Relaxed structures: I41/a CaMoO4(001) on I-42m Zr3GeO8(001)

1 cell of CaMoO4(001) on 1 of Zr3GeO8(001), with [010] along [100]; the film is strained by −3.9% and −3.9% in the plane and +3.3% along its normal. The learned potential PET-MAD placed the film on the substrate, for up to three pairs of terminations. DFT then relaxed up to 6 Å on each side of the interface, with the rest of the substrate held and the rest of the film rigid, and the same atoms of each slab alone.

The interface (7 Ca, 4 Ge, 7 Mo, 60 O and 12 Zr atoms), relaxed in r2SCAN+rVV10:
90
Lattice="5.0088 0 0 0 5.0088 0 0 0 53.76" pbc="T T F"
O 1.163 1.177 6.62
O 3.839 3.853 6.621
Zr 2.498 0.009 7.578
Zr 5.004 2.514 7.579
O 3.505 1.508 8.47
O 1.502 3.511 8.469
O 1.074 1.077 9.296
O 3.936 3.934 9.296
Ge 0 0 10.207
Zr 2.503 2.506 10.183
O 3.93 1.078 11.119
O 1.079 3.932 11.119
O 1.519 1.519 11.862
O 3.49 3.49 11.862
Zr 2.504 0 12.814
Zr 0 2.504 12.814
O 4.023 0.986 13.766
O 0.986 4.023 13.766
O 1.435 1.435 14.491
O 3.573 3.573 14.491
Zr 0 0 15.427
Ge 2.504 2.504 15.427
O 3.573 1.435 16.364
O 1.435 3.573 16.364
O 0.986 0.986 17.089
O 4.023 4.023 17.089
Zr 2.504 0 18.041
Zr 0 2.504 18.041
O 3.49 1.519 18.993
O 1.519 3.49 18.993
O 1.069 1.069 19.718
O 3.94 3.94 19.718
Ge 0 0 20.655
Zr 2.504 2.504 20.655
O 3.942 1.069 21.585
O 1.067 3.94 21.585
O 1.524 1.522 22.325
O 3.488 3.487 22.325
Zr 2.51 0.003 23.273
Zr 0.003 2.508 23.268
O 4.036 0.981 24.208
O 0.993 4.023 24.21
O 1.442 1.422 24.968
O 3.592 3.58 24.967
Ge 2.516 2.502 25.89
Zr 0.011 5.007 25.882
O 3.574 1.421 26.797
O 1.46 3.584 26.797
O 0.869 1.081 27.61
O 4.166 3.925 27.609
Mo 0.015 2.504 28.373
Ca 2.52 0.001 28.679
O 3.84 1.822 29.481
O 1.2 3.188 29.48
O 1.278 0.729 30.605
O 3.765 4.282 30.605
Ca 2.52 2.507 31.509
Mo 0.016 0.003 31.598
O 4.235 1.286 32.529
O 0.811 3.733 32.534
O 1.716 1.229 33.468
O 3.33 3.79 33.462
Mo 2.523 0.002 34.456
Ca 0.017 2.508 34.455
O 3.753 0.807 35.443
O 1.301 4.199 35.449
O 1.302 1.694 36.381
O 3.751 3.31 36.384
Ca 0.018 0.002 37.374
Mo 2.522 2.507 37.373
O 3.33 1.285 38.367
O 1.716 3.734 38.363
O 0.825 1.285 39.299
O 4.221 3.734 39.304
Ca 2.522 0.004 40.292
Mo 0.018 2.507 40.293
O 3.805 1.694 41.285
O 1.248 3.311 41.279
O 1.264 0.796 42.239
O 3.787 4.209 42.237
Mo 0.017 0.003 43.21
Ca 2.521 2.507 43.234
O 4.215 1.236 44.188
O 0.826 3.779 44.188
O 1.68 1.262 45.188
O 3.361 3.751 45.191
Mo 2.518 0.001 46.135
Ca 0.014 2.505 46.081
O 3.688 0.855 47.12
O 1.342 4.159 47.117

The strained slab of I41/a CaMoO4(001) alone (7 Ca, 7 Mo and 28 O atoms), relaxed in r2SCAN+rVV10:
42
Lattice="5.0088 0 0 0 5.0088 0 0 0 33.6" pbc="T T F"
O 0.871 1.351 7.078
O 4.186 3.675 7.079
Ca 2.528 0.007 8.1
Mo 0.024 2.512 8.076
O 3.771 1.661 9.016
O 1.286 3.361 9.018
O 1.255 0.824 9.988
O 3.803 4.196 9.986
Mo 0.023 0.007 10.963
Ca 2.527 2.512 10.953
O 4.235 1.247 11.939
O 0.82 3.779 11.944
O 1.721 1.233 12.894
O 3.334 3.793 12.889
Mo 2.527 0.006 13.883
Ca 0.021 2.512 13.882
O 3.757 0.81 14.87
O 1.306 4.202 14.876
O 1.306 1.698 15.808
O 3.756 3.314 15.812
Ca 0.023 0.006 16.801
Mo 2.527 2.511 16.8
O 3.335 1.289 17.794
O 1.721 3.738 17.79
O 0.83 1.289 18.726
O 4.225 3.737 18.731
Ca 2.526 0.007 19.719
Mo 0.023 2.51 19.72
O 3.81 1.698 20.712
O 1.253 3.315 20.706
O 1.268 0.8 21.666
O 3.792 4.213 21.664
Mo 0.022 0.007 22.637
Ca 2.526 2.51 22.661
O 4.219 1.239 23.615
O 0.831 3.783 23.615
O 1.685 1.266 24.615
O 3.366 3.755 24.618
Ca 0.019 2.508 25.508
Mo 2.522 0.005 25.562
O 3.693 0.859 26.547
O 1.347 4.163 26.544

The interface (7 Ca, 4 Ge, 7 Mo, 60 O and 12 Zr atoms), relaxed in r2SCAN+rVV10:
90
Lattice="5.0088 0 0 0 5.0088 0 0 0 53.76" pbc="T T F"
O 1.334 1.342 6.645
O 3.663 3.671 6.644
Ge 2.499 2.505 7.35
Zr 5.003 0.002 7.581
O 3.58 1.425 8.312
O 1.418 3.585 8.313
O 0.961 0.966 9.247
O 4.038 4.044 9.246
Zr 2.501 0.003 10.137
Zr 5.007 2.507 10.136
O 3.478 1.532 11.067
O 1.53 3.48 11.066
O 1.069 1.069 11.829
O 3.94 3.94 11.829
Ge 0 0 12.766
Zr 2.504 2.504 12.766
O 3.94 1.069 13.703
O 1.069 3.94 13.703
O 1.519 1.519 14.428
O 3.49 3.49 14.428
Zr 2.504 0 15.38
Zr 0 2.504 15.38
O 4.023 0.986 16.331
O 0.986 4.023 16.331
O 1.435 1.435 17.056
O 3.573 3.573 17.056
Zr 0 0 17.993
Ge 2.504 2.504 17.993
O 3.573 1.435 18.93
O 1.435 3.573 18.93
O 0.986 0.986 19.655
O 4.023 4.023 19.655
Zr 2.504 0 20.607
Zr 0 2.504 20.607
O 3.488 1.521 21.556
O 1.52 3.489 21.557
O 1.069 1.069 22.283
O 3.939 3.941 22.284
Ge 5.008 0 23.213
Zr 2.503 2.504 23.224
O 3.949 1.07 24.151
O 1.057 3.939 24.152
O 1.52 1.502 24.884
O 3.484 3.505 24.885
Zr 5.005 2.501 25.789
Zr 2.498 5.006 25.865
O 3.893 1.179 26.819
O 1.1 3.83 26.819
O 1.473 1.298 27.537
O 3.517 3.712 27.541
Mo 2.494 2.504 28.414
Ca 4.999 0 28.646
O 3.63 1.731 29.514
O 1.356 3.276 29.513
O 1.227 0.759 30.565
O 3.76 4.249 30.566
Ca 4.996 2.503 31.498
Mo 2.493 5.008 31.537
O 3.283 1.26 32.497
O 1.704 3.743 32.493
O 0.795 1.222 33.434
O 4.191 3.782 33.44
Mo 4.997 0 34.429
Ca 2.491 2.503 34.427
O 3.775 0.812 35.421
O 1.218 4.205 35.415
O 1.216 1.701 36.357
O 3.776 3.317 36.353
Ca 2.492 0 37.347
Mo 4.996 2.504 37.345
O 4.19 1.277 38.335
O 0.796 3.726 38.339
O 1.686 1.278 39.277
O 3.3 3.726 39.271
Mo 2.492 2.505 40.266
Ca 4.996 5.008 40.264
O 3.723 1.7 41.252
O 1.271 3.317 41.258
O 1.253 0.802 42.21
O 3.738 4.215 42.212
Ca 4.995 2.505 43.206
Mo 2.492 5.008 43.182
O 3.3 1.233 44.161
O 1.68 3.776 44.16
O 0.827 1.26 45.163
O 4.154 3.749 45.16
Mo 4.992 0.001 46.107
Ca 2.489 2.507 46.054
O 3.816 0.852 47.09
O 1.154 4.156 47.092
